Relaxed structures: amorphous W45Al28B27

A learned potential made each cell by melting and quenching, and DFT then relaxed it at 0 K.

A cell of the glass, with its volume free (Al27B27W44), relaxed in r2SCAN:
98
Lattice="10.9055 0 0 0 10.9055 0 0 0 10.9055" pbc="T T T"
Al 3.311 0.632 0.109
W 8.933 3.06 0.119
Al 5.993 6.224 0.088
Al 7.949 8.036 0.253
B 9.874 9.149 0.59
B 4.02 4.898 0.736
Al 4.173 8.788 0.834
W 1.701 7.918 1.099
W 4.64 2.806 1.153
Al 0.165 4.247 1.17
W 7.207 1.396 1.291
W 10.144 7.137 1.687
W 7.844 5.636 1.809
B 6.785 3.54 1.864
B 0.073 9.415 1.868
Al 2.003 2.266 1.959
Al 2.421 5.532 2.224
W 10.436 1.043 2.292
Al 6.185 8.866 2.284
W 8.709 9.875 2.429
W 2.132 10.212 2.359
W 5.184 5.052 2.545
B 6.552 0.072 2.843
W 8.874 3.266 2.756
B 10.097 5.185 2.838
B 8.086 7.694 2.818
Al 4.283 0.717 2.896
B 0.241 10.054 3.448
B 7.02 4.514 3.635
Al 0.95 7.664 3.638
W 3.597 7.98 3.699
W 6.01 2.45 3.832
W 0.546 3.701 3.901
Al 3.315 3.393 3.994
B 3.927 5.722 4.145
W 8.142 0.978 4.247
W 6.113 7.008 4.151
B 10.143 1.972 4.344
B 10.877 5.859 4.3
W 8.667 5.957 4.325
W 1.536 1.105 4.438
B 1.56 9.604 4.511
B 3.327 10.318 4.472
W 5.789 10.08 4.633
Al 8.469 8.724 4.769
Al 8.172 3.46 5.186
W 1.983 5.686 5.254
W 10.282 10.71 5.308
B 2.23 8.088 5.51
B 6.267 0.933 5.705
W 4.033 1.152 5.858
Al 6.948 5.376 6.219
Al 4.424 6.428 6.173
Al 4.368 3.76 6.332
W 10.034 5 6.415
W 1.604 3.201 6.469
W 4.164 8.997 6.503
Al 6.689 8.274 6.587
W 1.802 10.081 6.636
Al 8.055 0.04 6.661
B 0.721 1.139 6.653
W 9.706 2.269 6.785
Al 10.197 8.506 6.916
W 6.529 2.56 7.038
B 1.037 5.399 7.315
W 1.849 7.493 7.675
B 3.642 0.143 7.754
W 5.773 10.674 7.792
W 3.034 5.064 8.136
B 10.637 6.253 8.159
Al 8.215 6.755 8.243
B 4.031 7.249 8.152
W 10.285 0.046 8.267
Al 8.331 4.003 8.416
W 5.638 5.252 8.39
B 2.32 3.069 8.483
W 1.856 1.028 8.65
B 1.037 9.439 8.662
Al 8.074 9.498 8.824
W 4.538 2.346 8.859
W 0.17 3.838 8.886
W 7.566 1.352 9.121
B 9.717 2.106 9.093
W 5.816 8.119 9.108
W 3.388 9.414 9.178
W 10.292 8.077 9.573
B 1.608 8.261 9.829
B 4.473 4.342 10.027
W 0.966 6.041 10.219
Al 6.556 3.647 10.349
W 3.491 6.558 10.291
B 5.703 1.527 10.529
Al 9.282 5.644 10.474
W 2.422 3.658 10.555
Al 6.116 10.241 10.637
Al 0.404 1.878 10.736
Al 9.219 0.214 10.832
W 0.876 10.24 10.766

A cell of the glass, with its volume free (Al29B27W46), relaxed in r2SCAN:
102
Lattice="11.0499 0 0 0 11.0499 0 0 0 11.0499" pbc="T T T"
W 5.204 4.94 0.038
W 7.811 8.391 0.222
W 1.627 0.366 0.335
W 6.694 0.402 0.308
B 4.01 0.053 0.471
B 4.199 7.114 0.479
W 0.571 7.369 0.462
B 6.04 6.916 0.769
Al 1.299 2.968 1.021
W 5.315 9.125 0.978
B 10.503 1.189 1.133
B 8.713 1.304 1.214
B 1.429 9.32 1.191
B 3.541 3.63 1.295
W 7.831 5.186 1.252
W 2.529 5.694 1.39
B 9.4 7.237 1.369
W 10.183 9.626 1.376
Al 10.794 5.166 1.643
B 8.057 2.995 1.707
W 5.835 3.206 2.065
W 3.199 1.649 2.308
W 3.146 9.866 2.4
Al 5.348 0.359 2.498
B 10.381 7.754 2.627
Al 7.618 9.941 2.643
W 10.021 2.786 2.703
W 4.491 7.089 2.706
Al 7.386 7.359 2.661
W 0.686 0.22 2.8
B 9.456 0.348 2.773
W 1.616 7.709 3.033
B 5.144 9.204 3.205
W 7.581 1.496 3.306
W 3.889 4.515 3.322
Al 9.093 5.074 3.735
Al 1.266 2.461 3.963
Al 6.297 5.458 4.132
Al 1.445 5.2 4.218
B 10.597 7.121 4.156
B 1.641 9.689 4.255
Al 5.015 2.237 4.369
W 10.429 9.36 4.366
B 8.682 3.06 4.676
B 6.965 3.366 4.681
W 2.968 0.453 4.787
W 6.309 8.176 4.839
B 0.787 0.093 4.954
W 9.935 1.216 4.99
W 3.647 8.87 4.951
Al 5.69 10.821 5.09
B 10.439 5.839 5.31
W 3.838 6.229 5.432
Al 8.657 7.255 5.489
Al 8.118 10.18 5.597
W 2.891 3.376 5.692
W 10.79 3.697 5.727
W 1.104 7.322 5.755
W 7.337 1.74 6.203
Al 8.113 4.537 6.305
W 5.457 4.042 6.383
Al 1.392 9.697 6.429
Al 1.283 1.319 6.676
Al 4.526 1.611 6.843
W 6.163 6.494 6.897
Al 10.172 8.652 7.043
W 1.855 5.409 7.336
Al 5.946 9.059 7.276
Al 3.6 10.416 7.297
W 9.919 0.156 7.36
B 1.584 3.226 7.497
W 10.102 6.048 7.613
W 3.352 7.885 7.599
B 4.122 5.668 7.725
W 9.251 2.617 7.911
B 0.056 4.012 7.911
Al 7.545 0.073 8.615
Al 6.197 2.539 8.551
B 5.406 4.886 8.631
Al 7.953 7.555 8.613
W 3.585 3.565 8.702
W 1.079 10.546 8.766
W 0.873 7.618 8.895
B 9.893 4.396 9.14
W 7.567 4.788 9.074
Al 3.272 0.886 9.28
W 0.922 2.202 9.312
W 5.4 7.294 9.486
Al 5.323 10.054 9.531
W 9.778 9.21 9.596
W 3.017 6.232 9.795
Al 9.853 0.803 10.028
Al 0.799 4.916 10.108
W 9.53 6.247 10.378
B 7.169 6.368 10.527
W 2.971 9.145 10.506
B 0.694 9.42 10.639
Al 7.164 2.911 10.796
B 2.951 4.141 10.757
B 8.482 10.425 10.817
Al 4.583 2.229 10.977
W 9.754 3.288 11.043

A cell of the glass, with its volume free (Al27B27W44), relaxed in r2SCAN:
98
Lattice="10.9131 0 0 0 10.9131 0 0 0 10.9131" pbc="T T T"
Al 4.032 0.497 0.058
Al 2.629 7.332 0.089
Al 2.486 4.367 0.299
W 4.94 3.046 0.641
W 0.24 6.084 0.649
Al 0.136 0.174 0.683
B 0.278 2.748 0.756
B 8.721 1.408 0.897
W 6.442 0.073 0.972
W 9.137 3.933 0.955
B 1.19 8.782 1.018
B 6.975 3.735 1.059
W 4.645 6.138 1.187
Al 4.613 9.094 1.513
W 2.133 1.858 1.579
B 6.884 8.948 2.004
Al 2.485 10.319 2.115
Al 8.692 10.486 2.239
Al 10.362 8.062 2.338
B 9.765 5.643 2.377
W 7.203 2.123 2.528
Al 7.936 6.999 2.486
W 10.147 1.754 2.648
W 0.618 4.09 2.588
W 2.208 7.72 2.663
W 3.499 3.874 2.756
Al 6.265 4.791 2.792
B 0.483 6.318 3.01
W 4.452 1.104 3.082
B 3.64 6.07 3.135
W 5.485 7.447 3.369
W 0.217 10.321 3.433
Al 8.928 3.845 3.547
W 6.393 10.261 3.706
B 5.284 3.077 3.843
Al 1.914 1.967 4.128
W 1.921 5.434 4.448
Al 8.887 8.931 4.351
W 3.638 9.418 4.484
B 6.093 1.652 4.62
W 9.775 6 4.565
B 3.391 7.149 4.603
B 10.758 1.191 4.84
W 8.371 1.016 4.855
W 4.642 5.176 4.935
W 0.864 7.991 5.026
W 6.959 3.705 5.182
B 1.553 10.676 5.155
Al 0.051 3.535 5.29
W 7.103 6.584 5.253
B 5.869 8.736 5.314
B 3.133 0.537 5.533
B 4.816 7.432 5.596
W 4.187 2.576 5.782
W 5.288 10.9 6.006
W 10.414 10.246 6.187
B 10.011 1.636 6.327
B 8.491 2.598 6.505
Al 9.325 7.708 6.514
W 7.529 9.654 6.547
W 1.384 1.566 6.728
Al 8.781 4.816 6.726
Al 0.451 5.918 6.698
Al 2.655 4.538 6.822
W 3.036 7.16 6.861
Al 2.26 9.706 6.983
W 5.504 4.957 7.392
W 6.319 2.314 7.488
W 6.169 7.612 7.473
W 8.565 0.806 7.876
W 3.893 0.745 8.109
Al 0.38 3.578 8.098
W 0.411 8.175 8.08
B 7.408 5.866 8.24
B 8.499 3.038 8.263
B 1.853 0.349 8.463
B 7.169 4.154 8.657
W 3.583 3.226 8.769
Al 4.262 8.984 8.776
W 10.801 10.664 8.843
B 2.41 7.86 8.922
W 6.316 10.66 8.911
Al 8.434 7.634 9.044
W 1.413 5.737 9.158
B 5.631 3.634 9.335
W 9.246 4.916 9.347
Al 4.162 5.993 9.371
B 5.275 1.822 9.534
B 10.393 6.776 9.486
W 1.636 1.943 9.919
W 9.883 2.132 9.911
W 2.045 9.823 10.146
W 7.308 2.376 10.239
Al 8.557 10.566 10.324
B 0.197 4.034 10.436
Al 10.403 8.631 10.586
Al 6.905 5.483 10.651
Al 6.569 8.408 10.727

A cell of the glass, with its volume free (Al29B27W46), relaxed in r2SCAN:
102
Lattice="11.0312 0 0 0 11.0312 0 0 0 11.0312" pbc="T T T"
B 0.939 4.022 0.077
W 4.123 7.406 0.223
Al 10.994 0.038 0.255
B 3.967 2.594 0.368
Al 4.417 10.094 0.446
W 1.248 6.482 0.463
Al 5.707 5.224 0.579
Al 7.096 0.205 0.705
B 7.455 6.41 0.661
W 9.543 6.929 0.72
Al 9.07 1.901 0.838
Al 8.977 9.61 1.133
B 4.828 3.523 1.518
W 10.262 4.444 1.585
W 5.009 1.195 1.713
B 6.171 7.101 1.712
B 2.3 8.016 1.684
Al 0.563 2.185 1.834
B 1.511 4.506 1.763
Al 0.234 8.778 1.844
Al 2.074 0.054 1.88
Al 3.344 5.626 2.24
W 7.114 2.745 2.349
W 6.178 9.335 2.433
W 7.782 5.343 2.627
B 8.441 1.053 2.733
W 3.083 2.757 2.691
Al 8.514 7.842 2.997
Al 3.962 7.973 2.987
W 0.985 6.566 3.1
W 10.295 10.978 3.118
B 6.687 0.523 3.197
B 8.09 10.409 3.243
Al 5.337 4.336 3.545
W 4.038 10.774 3.642
W 9.807 2.671 3.752
W 1.008 4.035 3.937
W 1.744 9.505 4.032
W 6.269 7.027 4.215
W 1.431 1.255 4.348
Al 9.762 5.437 4.464
W 5.366 1.808 4.646
W 3.468 5.681 4.835
W 10.506 8.214 4.751
B 8.949 9.865 4.787
Al 7.542 3.669 4.932
B 2.087 7.554 4.867
W 8.148 1.069 5.008
W 6.624 9.863 4.975
B 8.275 8.146 5.184
Al 3.007 3.022 5.426
W 4.165 8.457 5.523
B 4.799 10.866 5.662
B 0.091 2.398 5.762
W 10.767 10.959 5.808
W 1.067 5.973 5.875
B 5.183 6.451 6.234
Al 2.55 10.707 6.329
Al 5.076 4.104 6.409
Al 7.203 5.626 6.679
W 0.988 8.524 6.801
B 3.541 6.717 6.903
Al 7.12 8.186 6.992
Al 4.512 1.418 7.104
W 9.631 6.688 7.061
W 0.124 4.08 7.334
Al 7.589 10.922 7.266
Al 9.591 1.796 7.416
W 6.865 2.544 7.385
Al 2.71 4.619 7.529
W 5.069 9.869 7.533
W 1.614 1.935 7.564
B 3.29 8.369 7.554
Al 9.547 9.281 7.596
B 0.492 6.521 8.013
Al 8.74 4.148 8.24
W 5.299 7.23 8.542
B 1.995 9.123 8.626
Al 0.444 10.873 8.619
W 3.223 0.061 9.031
Al 6.208 4.677 8.979
W 2.428 6.86 8.975
W 4.05 3.011 9.072
W 6.139 0.574 9.255
B 1.572 3.52 9.348
W 8.041 6.693 9.272
B 3.67 8.77 9.265
B 8.176 2.11 9.404
B 4.278 5.558 9.518
W 10.949 8.191 9.539
B 5.347 9.194 9.642
W 10.646 5.341 9.709
W 8.844 10.864 9.767
W 10.563 2.549 9.924
B 8.896 8.616 10.176
B 4.387 1.208 10.504
W 2.086 1.705 10.676
Al 6.254 2.672 10.744
W 2.012 9.299 10.786
W 8.212 4.381 10.857
W 3.087 4.521 11
W 6.818 8.476 11.007

A cell of the glass, with its volume free (Al27B27W44), relaxed in r2SCAN:
98
Lattice="10.8437 0 0 0 10.8437 0 0 0 10.8437" pbc="T T T"
B 2.914 8.347 0.002
Al 5.659 0.689 0.065
Al 10.229 0.685 0.05
B 7.828 10.254 0.093
W 6.906 8.162 0.213
W 1.147 9.585 0.549
W 4.45 6.785 0.668
W 0.565 3.389 0.754
Al 2.357 1.087 0.998
W 8.353 3.942 0.991
W 5.739 3.291 1.253
W 2.964 4.657 1.335
W 8.994 6.765 1.39
B 0.022 7.859 1.4
W 8.102 1.333 1.505
Al 4.141 9.673 1.518
B 6.869 10.164 1.515
B 10.033 4.852 1.747
B 3.821 2.368 1.913
W 9.195 9.539 1.852
Al 2.296 7.72 2.046
Al 6.62 5.701 2.226
W 0.348 0.583 2.548
B 2.043 9.944 2.63
W 5.606 0.915 2.7
W 0.686 5.778 2.738
W 6.253 8.464 2.849
Al 1.878 2.943 3.034
W 10.074 2.904 2.979
B 7.365 10.405 3.202
W 4.23 6.435 3.327
W 0.214 8.6 3.586
W 7.214 3.067 3.721
W 4.595 3.61 3.652
B 2.621 4.959 3.679
W 3.215 0.875 3.846
Al 8.447 7.665 3.841
W 9.023 5.139 3.865
W 3.322 8.922 4.175
W 9.076 0.433 4.278
B 1.519 10.346 4.281
B 6.946 0.916 4.489
B 5.299 7.888 4.726
Al 1.908 6.773 4.762
B 7.634 9.487 4.752
Al 5.451 10.135 4.806
W 6.386 5.925 4.85
B 10.268 6.722 4.925
W 0.867 1.584 5.147
W 0.875 4.298 5.118
B 0.049 10.333 5.169
B 2.935 2.688 5.251
Al 9.361 2.893 5.428
Al 5.215 1.843 5.638
B 7.796 4.308 5.688
W 3.744 4.85 5.736
B 8.466 6.602 5.775
B 6.026 3.99 5.891
W 9.45 8.811 5.959
B 2.995 1.219 6.295
W 3.91 7.466 6.33
Al 1.508 9.032 6.253
W 6.706 7.956 6.659
W 7.054 10.799 6.668
W 9.892 5.234 6.797
Al 9.807 0.606 6.878
B 5.407 5.864 6.868
W 4.004 10.122 7.009
Al 1.747 5.801 7.195
Al 7.415 2.656 7.331
Al 0.146 2.859 7.353
W 2.71 3.125 7.479
W 7.456 5.51 7.716
B 2.805 0.937 7.989
B 8.199 8.998 8.01
Al 10.827 7.539 8.127
B 9.714 9.697 8.088
W 5.1 4.068 8.164
Al 5.179 1.331 8.35
Al 2.704 8.035 8.643
W 5.278 6.969 8.815
Al 5.96 9.609 8.847
Al 0.824 10.132 8.814
B 7.534 7.551 8.851
W 8.17 0.52 9.094
Al 0.678 4.523 9.18
Al 3.087 5.32 9.438
Al 1.354 1.907 9.459
W 9.407 2.864 9.467
Al 9.405 5.948 9.658
Al 6.823 2.835 9.821
W 3.327 10.5 9.79
W 9.506 8.852 10.15
B 4.544 8.625 10.23
W 3.736 2.719 10.334
W 6.885 5.517 10.346
B 4.843 4.708 10.488
W 1.126 6.714 10.702

A cell of the glass, with its volume free (Al29B27W46), relaxed in r2SCAN:
102
Lattice="11.0607 0 0 0 11.0607 0 0 0 11.0607" pbc="T T T"
B 6.677 4.961 0.357
B 1.232 1.28 0.766
B 6.623 1.614 0.85
W 8.153 3.293 0.91
W 10.961 10.373 0.892
W 4.89 6.202 1.019
W 8.414 6.334 0.962
W 6.03 10.508 1.035
Al 0.888 3.776 1.08
W 5.297 3.394 1.153
B 4.861 1.254 1.442
Al 1.898 8.522 1.414
Al 8.586 8.957 1.615
W 8.531 0.533 1.657
W 2.804 2.164 2.13
W 0.531 6.286 2.165
B 10.743 8.354 2.212
W 11.009 1.599 2.614
W 9.746 4.511 2.638
Al 4.169 9.26 2.629
W 3.265 4.93 2.662
Al 6.462 7.674 2.681
W 6.861 4.851 2.878
Al 1.753 10.672 2.886
B 8.913 2.482 2.984
W 6.701 1.914 3.087
B 4.732 3.188 3.334
B 5.152 5.987 3.383
Al 1.071 3.814 3.537
W 9.99 10.003 3.539
Al 7.034 10.279 3.462
W 9.039 7.203 3.584
W 4.272 0.721 3.659
B 9.108 1.03 3.902
B 1.891 6.031 4.106
W 0.917 8.135 4.204
B 3.152 2.961 4.268
W 3.799 7.257 4.385
B 8.63 5.096 4.565
W 1.505 1.411 4.8
B 5.367 2.294 4.891
W 10.064 2.934 5.034
W 10.832 5.677 5.009
B 0.805 10.283 5.01
Al 6.589 6.525 5.062
Al 7.215 3.523 5.155
W 4.718 4.452 5.182
W 3.021 10.019 5.2
Al 5.509 9.073 5.34
Al 7.514 0.97 5.457
Al 8.243 9.163 5.49
B 10.573 9.156 5.642
W 1.856 4.053 5.938
W 10.083 0.25 5.97
B 8.932 4.523 6.236
W 3.74 1.883 6.309
W 2.141 6.753 6.332
B 0.017 7.594 6.309
W 8.888 6.745 6.43
Al 4.692 6.312 7.1
Al 1.324 9.277 7.108
Al 0.372 2.17 7.205
B 3.858 4.029 7.264
Al 6.984 4.898 7.308
Al 4.55 10.594 7.256
Al 6.091 1.868 7.486
W 8.672 2.512 7.471
Al 10.681 4.686 7.584
Al 7.909 10.847 7.714
B 2.371 2.888 7.769
Al 7.02 8.198 7.844
W 9.802 8.937 7.811
W 2.249 0.466 8.293
Al 0.49 7.005 8.599
Al 3.099 7.718 8.6
W 2.327 4.991 8.707
W 10.334 0.399 8.846
B 4.555 4.706 8.839
B 10.315 2.978 8.995
W 4.12 2.536 9.15
Al 8.836 6.83 9.225
B 3.529 9.965 9.233
W 6.159 6.179 9.475
Al 5.854 10.225 9.486
W 6.526 3.541 9.569
B 8.79 3.352 9.711
W 1.356 2.597 9.788
W 1.351 9.326 9.844
W 7.647 1.14 9.981
B 3.995 6.153 9.954
W 8.712 9.856 10.187
B 1.001 0.458 10.323
B 8.128 4.945 10.251
W 10.398 4.931 10.427
B 5.383 1.494 10.708
Al 3.318 0.462 10.921
W 1.991 6.506 10.911
W 4.073 8.639 10.902
W 10.188 1.872 11.034
Al 3.225 4.186 11.042
W 10.586 7.839 10.994
Al 6.691 8.181 11.002
